Crystal record: Sc3C2Cl (P-3m1)

The formula and the starting structure were drawn at random, so another structure may well be more stable.

PBEsol: plane-wave DFT (GPAW), gave the structure
PET-OMAD-S: machine-learned potential, relaxed for itself
rSCAN: meta-GGA DFT (VASP), at the PBEsol geometry
AM05: plane-wave DFT (VASP), relaxed for itself

Computing times, on virtual CPUs of a shared server
Method | k-points | One run
PBEsol (GPAW) | 9×9×3 | 8.3 min on 2 CPUs
AM05 (VASP) | 9×9×3 | not given
rSCAN (VASP) | 9×9×3 | not given
PET-OMAD-S | n/a | under 1 s on 1 CPU
One run is the wall time to compute the 6-atom cell from scratch, at fixed geometry with those k-points, plus any analysis of its bands, orbitals and charges, which differs between methods.

The formation energy's elemental references include diamond-cubic C.

The crystal is trigonal (P-3m1). Its primitive cell in JSON:
{"lattice_angstrom": [[3.3603, 0.0, 0.0], [-1.6802, 2.9101, 0.0], [0.0, 0.0, 8.9061]], "species": ["C", "C", "Cl", "Sc", "Sc", "Sc"], "fractional": [[0.6667, 0.3333, 0.6605], [0.3333, 0.6667, 0.3395], [0.0, 0.0, 0.0], [0.0, 0.0, 0.5], [0.3333, 0.6667, 0.775], [0.6667, 0.3333, 0.225]]}

At 0 K, PBEsol finds no imaginary vibration at the zone centre.

Property | Method and value
Band gap (eV) | rSCAN gives 0.70, AM05 gives 0.39
Formation energy (eV/atom) | PBEsol gives −1.072, PET-OMAD-S gives −1.072, AM05 gives −0.977
Volume per atom (Å³) | PBEsol gives 14.52, PET-OMAD-S gives 14.53, AM05 gives 14.67
Bulk modulus (GPa) | PET-OMAD-S gives 100
Harmonic-mean electron mass (m_e) | rSCAN gives 0.407, AM05 gives 0.315
Highest TO phonon at Γ (cm⁻¹) | PBEsol gives 619, PET-OMAD-S gives 601